Relaxed structures: Cmcm ZrSi2(021) on Pnma PtSi(101)

2 cells of ZrSi2(021) on 2 of PtSi(101), with [100] along [010]; the film is strained by −1.2% and −2.1% in the plane and +1.1% along its normal. The learned potential PET-MAD placed the film on the substrate, for up to three pairs of terminations. DFT then relaxed up to 6 Å on each side of the interface, with the rest of the substrate held and the rest of the film rigid, and the same atoms of each slab alone.

The strained slab of Cmcm ZrSi2(021) alone (32 Si and 16 Zr atoms), relaxed in r2SCAN+rVV10:
48
Lattice="3.6061 0 0 0 16.3295 0 0 0 25.6" pbc="T T F"
Si 0.113 0.919 6.655
Si 1.916 9.084 6.655
Si 0.113 4.695 7.073
Si 1.916 12.859 7.073
Zr 0.113 7.309 7.758
Zr 1.916 15.474 7.757
Zr 1.916 2.648 7.92
Zr 0.113 10.813 7.92
Si 1.916 5.37 8.613
Si 0.113 13.534 8.613
Si 0.113 0.739 8.982
Si 1.916 8.904 8.982
Si 0.113 2.891 9.934
Si 1.916 11.056 9.934
Si 0.113 6.245 10.338
Si 1.916 14.41 10.338
Zr 1.916 0.777 11.009
Zr 0.113 8.942 11.009
Zr 1.916 4.337 11.306
Zr 0.113 12.502 11.306
Si 1.918 7.038 11.981
Si 0.115 15.203 11.981
Si 0.112 2.275 12.319
Si 1.915 10.44 12.319
Si 0.113 4.447 13.29
Si 1.916 12.612 13.29
Si 0.11 7.853 13.627
Si 1.913 16.018 13.627
Zr 1.915 2.383 14.305
Zr 0.113 10.548 14.305
Zr 1.914 5.957 14.572
Zr 0.111 14.121 14.572
Si 0.115 0.472 15.253
Si 1.918 8.637 15.253
Si 0.111 3.835 15.672
Si 1.914 12 15.672
Si 0.112 6.023 16.607
Si 1.915 14.187 16.607
Si 1.916 1.359 16.975
Si 0.113 9.524 16.975
Zr 1.915 4.069 17.704
Zr 0.112 12.234 17.704
Zr 1.914 7.594 17.857
Zr 0.111 15.759 17.857
Si 0.115 2.035 18.487
Si 1.919 10.199 18.487
Si 0.111 5.834 18.944
Si 1.914 13.999 18.944
